Relaxed crystal structures

OsPS (P21/c), relaxed in r2SCAN:
{"group": "P2_1/c", "cell": {"a": 6.607, "b": 4.844, "c": 6.661, "beta": 119.97}, "sites": [["Os", "4e", 0.2207, 0.0027, 0.004], ["P", "4e", 0.4404, 0.3067, 0.8875], ["S", "4e", 0.9342, 0.3264, 0.8647]]}
